Relaxed structures from a DFT study of these cases:
- bulk polar (Pca21) Hf0.5Zr0.5O2; ordered alloy, stress-free
- bulk fluorite-type CoSi2; stress-free
- a shorted capacitor of polar (Pca21) Hf0.5Zr0.5O2 (111) between Si-ended CoSi2(111) electrodes; 6 cation planes thick, ordered alloy, fluorite-type CoSi2 strained to fit the film, abrupt single-domain model

They can include metastable forms, forms that only their symmetry keeps from distorting, and reference structures, such as a clean host or a free molecule. Many lattices were held, and may come from another functional. Learned potentials proposed many of the starting structures, and made any amorphous part.

A periodic stack of film and electrode (12 Co, 12 Hf, 48 O, 24 Si and 12 Zr atoms), relaxed in r2SCAN+rVV10 with its third lattice vector free:
108
Lattice="-3.4862 6.227 0 -7.2698 0 0 -1.1993 -1.2173 27.9071" pbc="T T T"
Zr -3.939 0.024 0.039
Hf -9.032 3.299 0.235
O -3.391 1.963 0.566
O -7.022 3.212 0.974
O -9.04 5.361 1.023
O -0.695 0.435 1.643
O -4.656 3.691 2.038
O -3.357 -0.005 2.149
O -9.169 3.225 2.348
O -5.506 1.172 2.811
Hf -3.562 2.034 2.816
Zr -7.285 2.134 2.881
Zr -8.682 5.268 3.062
Hf -5.169 5.353 3.098
O -6.952 4.119 3.571
O -1.725 1.215 3.83
O -3.248 5.123 3.92
O -4.089 2.517 4.705
O -8.093 5.855 5.023
O -6.835 2.13 5.108
O -5.366 5.34 5.242
O -8.974 3.312 5.725
Hf -7.02 4.15 5.777
Zr -1.418 1.18 5.944
Zr -3.517 4.231 5.875
Hf -5.175 1.262 6.073
O -6.965 0.014 6.495
O -5.234 3.351 6.806
O -3.221 1.019 6.887
O -7.588 4.647 7.663
O -8.091 1.749 7.943
O -3.051 4.25 8.059
O -5.363 1.231 8.199
Hf -7.031 0.05 8.713
O -5.188 5.426 8.687
Zr -3.509 0.123 8.83
Zr -4.898 3.298 8.917
Hf -8.658 3.377 9.017
O -3.178 2.134 9.453
O -6.71 3.133 9.838
O -8.723 5.47 9.768
O -7.589 0.544 10.607
O -4.325 3.869 10.883
O -3.038 0.141 11.025
O -8.838 3.345 11.141
O -5.191 1.302 11.631
Hf -3.249 2.187 11.683
Zr -6.998 2.238 11.762
Zr -8.378 5.431 11.865
Hf -4.853 5.502 11.973
O -6.66 4.255 12.44
O -8.709 1.385 12.731
O -10.171 5.195 12.738
O -3.909 2.732 13.5
O -4.235 -0.191 13.906
O -6.524 2.261 13.961
O -5.07 5.523 14.082
O -8.59 3.465 14.607
Hf -6.722 4.29 14.58
Zr -10.436 4.292 14.719
Zr -8.279 1.249 14.826
Hf -4.949 1.356 14.975
O -6.606 0.066 15.114
O -2.956 1.72 15.635
O -4.99 3.638 15.656
Si -4.956 4.635 17.155
Si -3.04 1.807 17.336
Si -8.513 4.985 17.321
Si -6.783 1.787 17.382
Co -8.531 0.559 17.983
Co -4.899 0.846 18.064
Co -6.791 3.878 18.061
Co -10.33 3.979 18.104
Si -3.144 -0.272 18.941
Si -8.575 2.775 18.884
Si -4.895 2.909 18.949
Si -6.66 -0.209 19.035
Si -6.783 3.86 20.321
Si -8.563 0.716 20.352
Si -4.895 0.811 20.423
Si -10.35 3.93 20.428
Co -3.07 -0.32 21.25
Co -8.548 2.807 21.181
Co -6.718 -0.197 21.339
Co -4.957 2.936 21.267
Si -3.116 1.816 22.01
Si -8.409 4.911 22.114
Si -6.748 1.859 22.218
Si -4.725 4.973 22.244
Si -8.61 2.84 23.489
Si -3.064 -0.301 23.582
Si -5.014 2.884 23.608
Si -6.759 -0.216 23.693
Co -3.182 1.824 24.226
Co -8.374 4.906 24.391
Co -6.87 1.933 24.644
Co -4.75 4.896 24.606
Si -4.947 0.78 25.119
Si -10.149 3.811 25.216
Si -8.76 0.773 25.376
Si -6.615 4.017 25.524
O -9.49 3.484 26.742
O -9.387 0.586 26.977
O -6.806 4.172 27.321
O -6.808 -0.037 27.497
O -4.669 2.998 27.47
Hf -4.677 5.003 27.703
Zr -6.393 1.937 27.871
